Relaxed structures: P4/mmm FePt(101) on Fm-3m PtSn2(111)

3 cells of FePt(101) on 2 of PtSn2(111), with [10-1] along [10-1]; the film is strained by −0.9% and −3.4% in the plane and +2.3% along its normal. The learned potential PET-MAD placed the film on the substrate, for up to three pairs of terminations. DFT then relaxed up to 6 Å on each side of the interface, with the rest of the substrate held and the rest of the film rigid, and the same atoms of each slab alone.

The interface (18 Fe, 26 Pt and 16 Sn atoms), relaxed in r2SCAN+rVV10:
60
Lattice="4.5643 0 0 0 7.9057 0 0 0 40.32" pbc="T T F"
Sn 4.564 2.623 6.949
Sn 2.281 6.576 6.949
Pt 2.283 3.944 8.052
Pt 0 7.897 8.052
Sn 2.284 1.31 8.831
Sn 0.002 5.263 8.831
Sn 2.282 3.952 10.759
Sn 4.564 7.904 10.759
Pt 2.282 1.318 11.675
Pt 0 5.27 11.675
Sn 0 2.635 12.607
Sn 2.282 6.588 12.607
Sn 2.282 1.318 14.47
Sn 0 5.27 14.47
Pt 4.563 2.626 15.417
Pt 2.28 6.569 15.399
Sn 4.555 0.001 16.322
Sn 2.278 3.945 16.358
Sn 4.548 2.67 18.224
Sn 2.254 6.595 18.184
Pt 4.525 0.029 19.043
Pt 2.264 3.987 19.105
Sn 2.244 1.308 19.955
Sn 4.551 5.34 20.005
Pt 1.556 2.676 22.145
Pt 1.51 0.007 22.156
Pt 1.576 5.283 22.175
Fe 3.828 1.333 22.308
Fe 3.78 3.975 22.299
Fe 3.777 6.636 22.284
Fe 2.302 1.336 24.348
Pt 0.034 2.663 24.44
Fe 2.315 3.982 24.399
Fe 2.299 6.617 24.391
Pt 0.019 0.026 24.466
Pt 0.046 5.299 24.46
Fe 0.743 1.346 26.628
Pt 3.005 2.659 26.645
Fe 0.741 3.973 26.64
Fe 0.736 6.616 26.647
Pt 2.998 0.027 26.651
Pt 3.008 5.296 26.65
Pt 1.411 0.024 28.869
Fe 3.694 1.342 28.869
Pt 1.411 2.659 28.869
Fe 3.694 3.977 28.869
Pt 1.411 5.294 28.869
Fe 3.694 6.612 28.869
Pt 4.374 0.024 31.117
Fe 2.092 1.342 31.117
Pt 4.374 2.659 31.117
Fe 2.092 3.977 31.117
Pt 4.374 5.294 31.117
Fe 2.092 6.612 31.117
Pt 2.772 0.024 33.366
Fe 0.49 1.342 33.366
Pt 2.772 2.659 33.366
Fe 0.49 3.977 33.366
Pt 2.772 5.294 33.366
Fe 0.49 6.612 33.366

The slab of Fm-3m PtSn2(111) alone (8 Pt and 16 Sn atoms), relaxed in r2SCAN+rVV10:
24
Lattice="4.5643 0 0 0 7.9057 0 0 0 26.88" pbc="T T F"
Sn 4.564 2.623 6.851
Sn 2.281 6.576 6.851
Pt 2.283 3.944 7.955
Pt 0 7.897 7.955
Sn 2.284 1.31 8.734
Sn 0.002 5.263 8.734
Sn 2.282 3.952 10.661
Sn 4.564 7.904 10.661
Pt 2.282 1.318 11.577
Pt 0 5.27 11.577
Sn 0 2.635 12.509
Sn 2.282 6.588 12.509
Sn 2.282 1.318 14.372
Sn 0 5.27 14.372
Pt 0 2.611 15.327
Pt 2.282 6.564 15.327
Sn 2.282 3.93 16.229
Sn 0 7.883 16.229
Sn 0 2.641 18.14
Sn 2.282 6.594 18.14
Pt 0 0.006 18.925
Pt 2.282 3.959 18.925
Sn 2.282 1.295 19.981
Sn 0 5.248 19.981

The strained slab of P4/mmm FePt(101) alone (18 Fe and 18 Pt atoms), relaxed in r2SCAN+rVV10:
36
Lattice="4.5643 0 0 0 7.9057 0 0 0 25.6" pbc="T T F"
Fe 4.238 1.294 7.112
Fe 4.238 3.929 7.112
Fe 4.238 6.565 7.112
Pt 1.97 2.612 7.409
Pt 1.97 5.247 7.409
Pt 1.97 7.882 7.409
Pt 4.348 2.612 9.368
Pt 4.348 5.247 9.368
Pt 4.348 7.882 9.368
Fe 2.045 1.294 9.623
Fe 2.045 3.929 9.623
Fe 2.045 6.565 9.623
Fe 0.549 1.294 11.684
Pt 2.862 2.612 11.725
Fe 0.549 3.929 11.684
Pt 2.862 5.247 11.725
Fe 0.549 6.565 11.684
Pt 2.862 7.882 11.725
Fe 3.578 1.294 13.924
Pt 1.296 2.612 13.924
Fe 3.578 3.929 13.924
Pt 1.296 5.247 13.924
Fe 3.578 6.565 13.924
Pt 1.296 7.882 13.924
Fe 1.976 1.294 16.172
Pt 4.259 2.612 16.172
Fe 1.976 3.929 16.172
Pt 4.259 5.247 16.172
Fe 1.976 6.565 16.172
Pt 4.259 7.882 16.172
Fe 0.375 1.294 18.421
Pt 2.657 2.612 18.421
Fe 0.375 3.929 18.421
Pt 2.657 5.247 18.421
Fe 0.375 6.565 18.421
Pt 2.657 7.882 18.421
